Relaxed structures: Pnma Tl2BeF4(001) on Pnma CsPbBr3(010)

3 cells of Tl2BeF4(001) on 2 of CsPbBr3(010), with [100] along [001]; the film is strained by +4.5% and −2.0% in the plane and −1.4% along its normal. The learned potential PET-MAD placed the film on the substrate, for up to three pairs of terminations. DFT then relaxed up to 6 Å on each side of the interface, with the rest of the substrate held and the rest of the film rigid, and the same atoms of each slab alone.

The interface (24 Be, 48 Br, 16 Cs, 96 F, 16 Pb and 48 Tl atoms), relaxed in r2SCAN+rVV10:
248
Lattice="7.9385 0 0 0 16.858 0 0 0 56" pbc="T T F"
Br 0.334 0.029 7.032
Br 3.622 4.257 7.037
Br 0.334 8.458 7.032
Br 3.622 12.686 7.037
Cs 7.91 3.66 7.319
Cs 4.011 7.874 7.319
Cs 7.91 12.089 7.319
Cs 4.011 16.303 7.319
Br 5.485 1.664 9.638
Br 6.424 5.88 9.641
Br 5.485 10.093 9.638
Br 6.424 14.309 9.641
Pb 3.96 4.213 9.959
Pb 0.011 8.424 9.955
Pb 3.96 12.642 9.959
Pb 0.011 16.853 9.955
Br 1.503 2.573 10.428
Br 2.468 6.785 10.428
Br 1.503 11.002 10.428
Br 2.468 15.214 10.428
Cs 3.791 0.582 12.991
Br 4.482 4.184 12.991
Cs 0.179 4.796 12.991
Br 7.426 8.398 12.991
Cs 3.791 9.011 12.991
Br 4.482 12.613 12.991
Cs 0.179 13.225 12.991
Br 7.426 16.827 12.991
Br 1.507 2.561 15.521
Br 2.463 6.776 15.521
Br 1.507 10.99 15.521
Br 2.463 15.204 15.521
Pb 0 0 15.93
Pb 3.969 4.215 15.93
Pb 0 8.429 15.93
Pb 3.969 12.643 15.93
Br 5.476 1.653 16.338
Br 6.432 5.868 16.338
Br 5.476 10.083 16.338
Br 6.432 14.297 16.338
Br 0.513 0.031 18.869
Cs 7.76 3.633 18.869
Br 3.457 4.245 18.869
Cs 4.148 7.847 18.869
Br 0.513 8.46 18.869
Cs 7.76 12.062 18.869
Br 3.457 12.674 18.869
Cs 4.148 16.276 18.869
Br 5.476 1.653 21.4
Br 6.432 5.868 21.4
Br 5.476 10.083 21.4
Br 6.432 14.297 21.4
Pb 0 0 21.808
Pb 3.969 4.215 21.808
Pb 0 8.429 21.808
Pb 3.969 12.643 21.808
Br 1.507 2.561 22.216
Br 2.463 6.776 22.216
Br 1.507 10.99 22.216
Br 2.463 15.204 22.216
Cs 4.1 8.862 24.634
Cs 3.85 0.555 24.687
Br 4.668 4.18 24.733
Cs 0.286 4.886 24.735
Cs 0.019 13.142 24.731
Br 7.623 8.399 24.764
Br 4.413 12.643 24.781
Br 7.446 16.84 24.824
Br 1.828 10.683 26.655
Br 2.293 15.102 26.875
Br 1.712 2.542 27.064
Br 2.431 6.713 27.112
Pb 4.113 4.308 27.472
Pb 3.666 12.556 27.694
Br 6.366 6.227 27.805
Br 5.823 10.373 27.751
Pb 0.047 16.817 27.753
Br 5.358 1.56 27.994
Br 6.35 14.39 28.015
Pb 0.315 8.611 28.164
F 1.765 12.791 29.392
Tl 3.826 8.708 29.784
F 1.237 10.302 29.944
Tl 3.553 15.154 30.001
F 0.933 16.22 30.181
Tl 2.89 3.293 30.299
F 0.948 7.478 30.31
F 3.545 11.368 30.348
Be 2.005 11.622 30.364
Tl 6.62 11.992 30.512
F 0.681 1.842 30.643
F 0.793 4.936 30.667
F 3.046 6.102 30.92
F 2.929 0.7 30.999
Tl 6.279 6.062 31.021
Be 1.382 0.542 31.081
Tl 6.16 0.713 31.071
Be 1.524 6.232 31.073
F 6.141 9.078 31.138
F 5.597 3.393 31.215
F 5.947 14.541 31.354
F 1.446 11.977 31.774
F 0.959 0.259 32.546
F 3.959 9.002 32.496
Tl 0.794 9.169 32.53
F 1.133 6.466 32.578
Be 5.51 9.096 32.57
Be 5.247 3.396 32.718
F 3.776 14.634 32.694
Tl 0.721 14.478 32.766
Be 5.338 14.599 32.766
F 3.712 3.412 32.917
Tl 0.571 3.46 32.999
F 5.941 10.402 33.275
F 5.885 2.125 33.36
F 5.922 4.616 33.402
F 6.073 7.885 33.362
F 5.863 15.875 33.481
Tl 3.577 11.776 33.566
F 5.805 13.362 33.571
Tl 3.589 6.312 33.712
Tl 3.502 0.566 33.78
Tl 7.512 0.546 35.029
Tl 7.548 6.325 35.007
Tl 7.499 11.8 35
F 1.983 2.151 35.379
F 1.989 4.676 35.383
F 1.983 7.77 35.379
F 1.989 10.295 35.383
F 1.983 13.389 35.379
F 1.989 15.915 35.383
Tl 4.741 3.411 35.939
F 7.79 3.374 35.937
Tl 4.741 9.03 35.939
F 7.79 8.993 35.937
Tl 4.741 14.65 35.939
F 7.79 14.613 35.937
Be 1.394 3.41 36.052
Be 1.394 9.03 36.052
Be 1.394 14.649 36.052
F 5.065 0.582 36.19
F 5.065 6.202 36.19
F 5.065 11.821 36.19
F 1.857 3.428 37.547
F 1.857 9.047 37.547
F 1.857 14.667 37.547
Be 5.518 0.603 37.686
Be 5.518 6.222 37.686
Be 5.518 11.841 37.686
Tl 2.164 0.605 37.801
F 7.06 0.634 37.805
Tl 2.164 6.225 37.801
F 7.06 6.254 37.805
Tl 2.164 11.844 37.801
F 7.06 11.873 37.805
F 4.923 1.863 38.353
F 4.919 4.959 38.359
F 4.923 7.483 38.353
F 4.919 10.579 38.359
F 4.923 13.102 38.353
F 4.919 16.198 38.359
Tl 7.319 3.412 38.76
Tl 7.319 9.031 38.76
Tl 7.319 14.651 38.76
Tl 3.35 3.414 40.003
Tl 3.35 9.033 40.003
Tl 3.35 14.652 40.003
F 0.952 1.865 40.413
F 0.95 4.958 40.403
F 0.952 7.485 40.413
F 0.95 10.577 40.403
F 0.952 13.104 40.413
F 0.95 16.196 40.403
F 3.089 0.639 40.957
Tl 6.131 0.602 40.959
Tl 6.131 6.222 40.959
F 3.089 6.258 40.957
Tl 6.131 11.841 40.959
F 3.089 11.878 40.957
Be 1.546 0.603 41.076
Be 1.546 6.223 41.076
Be 1.546 11.842 41.076
F 5.823 3.43 41.213
F 5.823 9.05 41.213
F 5.823 14.669 41.213
F 1.094 0.582 42.572
F 1.094 6.201 42.572
F 1.094 11.82 42.572
Be 5.365 3.412 42.71
Be 5.365 9.031 42.71
Be 5.365 14.651 42.71
Tl 0.773 3.411 42.824
F 3.823 3.374 42.83
Tl 0.773 9.03 42.824
F 3.823 8.993 42.83
Tl 0.773 14.649 42.824
F 3.823 14.613 42.83
F 5.957 2.15 43.375
F 5.96 4.673 43.388
F 5.957 7.769 43.375
F 5.96 10.292 43.388
F 5.957 13.388 43.375
F 5.96 15.912 43.388
Tl 3.564 0.607 43.785
Tl 3.564 6.226 43.785
Tl 3.564 11.845 43.785
Tl 7.603 0.603 45.106
Tl 7.603 6.222 45.106
Tl 7.603 11.841 45.106
F 2.008 2.151 45.704
F 2.01 4.68 45.706
F 2.008 7.771 45.704
F 2.01 10.3 45.706
F 2.008 13.39 45.704
F 2.01 15.919 45.706
Tl 4.661 3.418 45.967
Tl 4.661 9.038 45.967
Tl 4.661 14.657 45.967
F 5.164 0.611 46.148
F 5.164 6.23 46.148
F 5.164 11.849 46.148
F 7.757 3.406 46.156
F 7.757 9.025 46.156
F 7.757 14.645 46.156
Be 1.363 3.416 46.352
Be 1.363 9.036 46.352
Be 1.363 14.655 46.352
Be 5.571 0.603 47.668
Be 5.571 6.222 47.668
Be 5.571 11.842 47.668
F 7.114 0.594 47.837
F 7.114 6.213 47.837
F 7.114 11.833 47.837
F 1.689 3.418 47.862
F 1.689 9.037 47.862
F 1.689 14.656 47.862
Tl 2.363 0.606 47.999
Tl 2.363 6.225 47.999
Tl 2.363 11.844 47.999
F 4.963 1.89 48.261
F 4.952 4.942 48.267
F 4.963 7.51 48.261
F 4.952 10.561 48.267
F 4.963 13.129 48.261
F 4.952 16.18 48.267
Tl 7.059 3.426 48.865
Tl 7.059 9.045 48.865
Tl 7.059 14.664 48.865

The strained slab of Pnma Tl2BeF4(001) alone (24 Be, 96 F and 48 Tl atoms), relaxed in r2SCAN+rVV10:
168
Lattice="7.9385 0 0 0 16.858 0 0 0 33.6" pbc="T T F"
Tl 3.112 14.683 7.348
Tl 3.077 3.433 7.362
Tl 3.082 9.047 7.358
F 0.983 1.891 7.963
F 0.951 4.949 7.978
F 0.98 7.513 7.978
F 0.964 10.573 7.953
F 1.053 13.143 7.951
F 1.007 16.18 7.952
Tl 6.339 0.606 8.217
Tl 6.328 6.218 8.192
Tl 6.341 11.829 8.222
F 5.62 3.4 8.297
F 5.623 9.054 8.301
F 5.665 14.652 8.319
F 3.156 0.622 8.369
F 3.135 6.2 8.364
F 3.165 11.775 8.375
Be 1.617 0.61 8.543
Be 1.627 11.838 8.54
Be 1.6 6.224 8.557
Be 5.337 3.414 9.814
Be 5.337 9.028 9.818
Be 5.332 14.651 9.825
F 3.782 14.649 10.009
F 1.22 0.601 10.07
F 3.797 3.42 10.05
F 1.228 6.228 10.09
F 3.796 9.008 10.052
F 1.219 11.851 10.065
Tl 0.697 3.414 10.248
Tl 0.699 9.036 10.243
Tl 0.698 14.651 10.221
F 6.01 4.681 10.433
F 6.018 7.763 10.433
F 6.002 2.154 10.459
F 5.992 10.29 10.467
F 5.98 13.389 10.48
F 5.976 15.916 10.477
Tl 3.647 0.61 11.12
Tl 3.657 6.222 11.116
Tl 3.646 11.835 11.121
Tl 7.553 0.599 12.368
Tl 7.555 6.226 12.367
Tl 7.553 11.851 12.368
F 1.986 2.148 12.822
F 1.992 4.673 12.826
F 1.986 7.768 12.822
F 1.992 10.293 12.826
F 1.986 13.387 12.822
F 1.992 15.912 12.826
Tl 4.744 3.409 13.382
F 7.793 3.371 13.381
Tl 4.744 9.028 13.382
F 7.793 8.991 13.381
Tl 4.744 14.647 13.382
F 7.793 14.61 13.381
Be 1.397 3.408 13.495
Be 1.397 9.027 13.495
Be 1.397 14.647 13.495
F 5.067 0.58 13.633
F 5.067 6.199 13.633
F 5.067 11.818 13.633
F 1.859 3.426 14.99
F 1.859 9.045 14.99
F 1.859 14.664 14.99
Be 5.521 0.6 15.13
Be 5.521 6.22 15.13
Be 5.521 11.839 15.13
Tl 2.167 0.603 15.245
F 7.063 0.632 15.248
Tl 2.167 6.222 15.245
F 7.063 6.251 15.248
Tl 2.167 11.842 15.245
F 7.063 11.871 15.248
F 4.926 1.861 15.797
F 4.922 4.957 15.803
F 4.926 7.48 15.797
F 4.922 10.576 15.803
F 4.926 13.1 15.797
F 4.922 16.195 15.803
Tl 7.322 3.41 16.203
Tl 7.322 9.029 16.203
Tl 7.322 14.648 16.203
Tl 3.353 3.411 17.446
Tl 3.353 9.031 17.446
Tl 3.353 14.65 17.446
F 0.953 4.955 17.847
F 0.953 10.575 17.847
F 0.953 16.194 17.847
F 0.955 1.863 17.856
F 0.955 7.482 17.856
F 0.955 13.102 17.856
F 3.092 0.637 18.4
Tl 6.134 0.6 18.402
Tl 6.134 6.219 18.402
F 3.092 6.256 18.4
Tl 6.134 11.838 18.402
F 3.092 11.875 18.4
Be 1.549 0.601 18.519
Be 1.549 6.22 18.519
Be 1.549 11.839 18.519
F 5.826 3.428 18.657
F 5.826 9.047 18.657
F 5.826 14.666 18.657
F 1.097 0.579 20.016
F 1.097 6.198 20.016
F 1.097 11.818 20.016
Be 5.368 3.409 20.153
Be 5.368 9.029 20.153
Be 5.368 14.648 20.153
Tl 0.776 3.408 20.267
F 3.826 3.371 20.274
Tl 0.776 9.028 20.267
F 3.826 8.991 20.274
Tl 0.776 14.647 20.267
F 3.826 14.61 20.274
F 5.96 2.147 20.818
F 5.963 4.67 20.831
F 5.96 7.767 20.818
F 5.963 10.29 20.831
F 5.96 13.386 20.818
F 5.963 15.909 20.831
Tl 3.567 0.604 21.228
Tl 3.567 6.224 21.228
Tl 3.567 11.843 21.228
Tl 7.605 0.6 22.55
Tl 7.605 6.219 22.55
Tl 7.605 11.839 22.55
F 2.01 2.149 23.147
F 2.013 4.678 23.149
F 2.01 7.768 23.147
F 2.013 10.297 23.149
F 2.01 13.387 23.147
F 2.013 15.917 23.149
Tl 4.664 3.416 23.41
Tl 4.664 9.035 23.41
Tl 4.664 14.655 23.41
F 5.167 0.608 23.591
F 7.76 3.404 23.6
F 5.167 6.228 23.591
F 7.76 9.023 23.6
F 5.167 11.847 23.591
F 7.76 14.642 23.6
Be 1.366 3.414 23.795
Be 1.366 9.033 23.795
Be 1.366 14.652 23.795
Be 5.574 0.601 25.111
Be 5.574 6.22 25.111
Be 5.574 11.839 25.111
F 7.117 0.592 25.28
F 1.692 3.415 25.306
F 7.117 6.211 25.28
F 1.692 9.035 25.306
F 7.117 11.83 25.28
F 1.692 14.654 25.306
Tl 2.366 0.603 25.442
Tl 2.366 6.222 25.442
Tl 2.366 11.842 25.442
F 4.966 1.888 25.705
F 4.955 4.939 25.71
F 4.966 7.507 25.705
F 4.955 10.558 25.71
F 4.966 13.127 25.705
F 4.955 16.178 25.71
Tl 7.061 3.423 26.308
Tl 7.061 9.042 26.308
Tl 7.061 14.662 26.308

The interface (24 Be, 48 Br, 16 Cs, 96 F, 16 Pb and 48 Tl atoms), relaxed in r2SCAN+rVV10:
248
Lattice="7.9385 0 0 0 16.858 0 0 0 56" pbc="T T F"
Br 1.505 2.503 6.968
Br 2.477 6.724 6.968
Br 1.505 10.932 6.968
Br 2.477 15.153 6.968
Pb 3.928 4.142 7.191
Pb 0.044 8.354 7.191
Pb 3.928 12.571 7.191
Pb 0.044 16.783 7.191
Br 5.606 1.722 7.75
Br 5.606 10.151 7.75
Br 6.309 5.936 7.756
Br 6.309 14.365 7.756
Br 0.515 0.004 10.017
Br 3.457 4.221 10.021
Br 0.515 8.433 10.017
Br 3.457 12.65 10.021
Cs 7.768 3.653 10.067
Cs 4.153 7.87 10.066
Cs 7.768 12.082 10.067
Cs 4.153 16.299 10.066
Br 5.476 1.653 12.613
Br 6.432 5.868 12.613
Br 5.476 10.083 12.613
Br 6.432 14.297 12.613
Pb 0 0 13.021
Pb 3.969 4.215 13.021
Pb 0 8.429 13.021
Pb 3.969 12.643 13.021
Br 1.507 2.561 13.43
Br 2.463 6.776 13.43
Br 1.507 10.99 13.43
Br 2.463 15.204 13.43
Cs 3.791 0.582 15.961
Br 4.482 4.184 15.961
Cs 0.179 4.796 15.961
Br 7.426 8.398 15.961
Cs 3.791 9.011 15.961
Br 4.482 12.613 15.961
Cs 0.179 13.225 15.961
Br 7.426 16.827 15.961
Br 1.507 2.561 18.492
Br 2.463 6.776 18.492
Br 1.507 10.99 18.492
Br 2.463 15.204 18.492
Pb 0 0 18.9
Pb 3.969 4.215 18.9
Pb 0 8.429 18.9
Pb 3.969 12.643 18.9
Br 5.476 1.653 19.308
Br 6.432 5.868 19.308
Br 5.476 10.083 19.308
Br 6.432 14.297 19.308
Br 0.513 0.031 21.839
Cs 7.76 3.633 21.839
Br 3.457 4.245 21.839
Cs 4.148 7.847 21.839
Br 0.513 8.46 21.839
Cs 7.76 12.062 21.839
Br 3.457 12.674 21.839
Cs 4.148 16.276 21.839
Br 6.28 14.433 24.198
Br 5.51 10.047 24.331
Br 5.451 1.66 24.419
Br 6.55 5.827 24.407
Pb 4.026 12.632 24.686
Pb 7.875 0.03 24.84
Pb 4.082 4.25 24.857
Pb 0.009 8.449 24.856
Br 2.189 14.922 24.925
Br 1.432 11.064 25.207
Br 2.61 6.908 25.287
Br 1.669 2.446 25.387
Cs 3.662 16.583 27.515
Cs 3.657 9.522 27.566
Br 4.828 12.959 27.58
Cs 0.77 4.992 27.726
Br 4.828 4.346 27.767
Br 7.32 8.497 27.821
Br 7.372 16.611 27.787
Cs 0.57 13.061 28.126
Tl 4.739 6.907 29.932
F 2.187 11.094 29.938
F 2.197 14.804 29.98
Tl 4.692 2.059 30.066
F 2.448 0.416 30.418
F 2.2 3.25 30.402
F 2.233 5.79 30.366
F 2.491 8.626 30.372
Tl 4.272 12.969 30.503
F 4.445 10.18 30.749
Tl 7.584 9.943 30.757
Be 2.901 10.043 30.832
F 4.438 15.76 30.781
Be 2.893 15.867 30.867
Tl 7.583 15.898 30.861
Be 2.739 4.519 31.058
F 4.298 4.505 31.133
F 6.922 12.973 31.089
F 7.173 1.721 31.317
Tl 7.569 4.477 31.285
F 7.177 7.288 31.253
F 2.405 10.22 32.314
F 2.416 15.674 32.355
F 2.148 4.544 32.523
Tl 2.033 7.39 32.637
Be 6.786 12.923 32.635
Tl 2.004 1.655 32.681
F 5.06 7.294 32.68
Be 6.612 7.314 32.697
F 5.07 1.735 32.78
Be 6.62 1.716 32.763
Tl 1.981 12.939 32.987
F 5.311 12.92 33.124
F 7.486 11.639 33.164
F 7.493 14.164 33.253
F 7.158 6.046 33.423
F 7.141 8.576 33.412
F 7.159 0.476 33.505
F 7.171 3.004 33.45
Tl 4.839 10.159 33.644
Tl 4.84 15.725 33.665
Tl 4.763 4.53 33.816
Tl 0.873 10.071 34.98
Tl 0.885 15.816 35.006
Tl 0.901 4.534 35.061
F 3.275 0.452 35.398
F 3.281 2.977 35.402
F 3.275 6.071 35.398
F 3.281 8.596 35.402
F 3.275 11.69 35.398
F 3.281 14.215 35.402
F 1.143 1.674 35.956
Tl 6.033 1.712 35.958
F 1.143 7.294 35.956
Tl 6.033 7.331 35.958
F 1.143 12.913 35.956
Tl 6.033 12.95 35.958
Be 2.686 1.711 36.071
Be 2.686 7.33 36.071
Be 2.686 12.95 36.071
F 6.356 4.502 36.209
F 6.356 10.121 36.209
F 6.356 15.741 36.209
F 3.148 1.729 37.566
F 3.148 7.348 37.566
F 3.148 12.967 37.566
Be 6.809 4.523 37.705
Be 6.809 10.142 37.705
Be 6.809 15.761 37.705
Tl 3.456 4.525 37.82
F 0.414 4.554 37.824
Tl 3.456 10.145 37.82
F 0.414 10.174 37.824
F 0.414 15.793 37.824
Tl 3.456 15.764 37.82
F 6.215 0.164 38.373
F 6.211 3.26 38.378
F 6.215 5.783 38.373
F 6.211 8.879 38.378
F 6.215 11.403 38.373
F 6.211 14.498 38.378
Tl 0.672 1.713 38.779
Tl 0.672 7.332 38.779
Tl 0.672 12.951 38.779
Tl 4.642 1.714 40.022
Tl 4.642 7.334 40.022
Tl 4.642 12.953 40.022
F 2.244 0.166 40.432
F 2.242 3.258 40.422
F 2.244 5.785 40.432
F 2.242 8.878 40.422
F 2.244 11.405 40.432
F 2.242 14.497 40.422
Tl 7.423 4.522 40.978
F 4.381 4.559 40.976
Tl 7.423 10.142 40.978
F 4.381 10.178 40.976
F 4.381 15.798 40.976
Tl 7.423 15.761 40.978
Be 2.838 4.523 41.095
Be 2.838 10.143 41.095
Be 2.838 15.762 41.095
F 7.115 1.731 41.232
F 7.115 7.35 41.232
F 7.115 12.969 41.232
F 2.386 4.502 42.592
F 2.386 10.121 42.592
F 2.386 15.74 42.592
Be 6.657 1.712 42.729
Be 6.657 7.332 42.729
Be 6.657 12.951 42.729
Tl 2.065 1.711 42.842
F 5.115 1.674 42.849
Tl 2.065 7.331 42.842
F 5.115 7.294 42.849
F 5.115 12.913 42.849
Tl 2.065 12.95 42.842
F 7.249 0.45 43.394
F 7.252 2.973 43.407
F 7.249 6.07 43.394
F 7.252 8.593 43.407
F 7.249 11.689 43.394
F 7.252 14.212 43.407
Tl 4.856 4.527 43.804
Tl 4.856 10.146 43.804
Tl 4.856 15.765 43.804
Tl 0.956 4.522 45.126
Tl 0.956 10.142 45.126
Tl 0.956 15.761 45.126
F 3.3 0.452 45.723
F 3.302 2.981 45.725
F 3.3 6.071 45.723
F 3.302 8.6 45.725
F 3.3 11.691 45.723
F 3.302 14.22 45.725
Tl 5.953 1.719 45.986
Tl 5.953 7.338 45.986
Tl 5.953 12.958 45.986
F 1.11 1.707 46.175
F 6.456 4.531 46.167
F 1.11 7.326 46.175
F 6.456 10.15 46.167
F 1.11 12.945 46.175
F 6.456 15.769 46.167
Be 2.655 1.717 46.371
Be 2.655 7.336 46.371
Be 2.655 12.956 46.371
Be 6.863 4.523 47.687
Be 6.863 10.142 47.687
Be 6.863 15.762 47.687
F 2.981 1.718 47.882
F 0.468 4.514 47.856
F 2.981 7.338 47.882
F 0.468 10.133 47.856
F 2.981 12.957 47.882
F 0.468 15.753 47.856
Tl 3.655 4.525 48.018
Tl 3.655 10.145 48.018
Tl 3.655 15.764 48.018
F 6.255 0.191 48.281
F 6.244 3.242 48.286
F 6.255 5.81 48.281
F 6.244 8.861 48.286
F 6.255 11.43 48.281
F 6.244 14.481 48.286
Tl 0.412 1.726 48.884
Tl 0.412 7.346 48.884
Tl 0.412 12.965 48.884
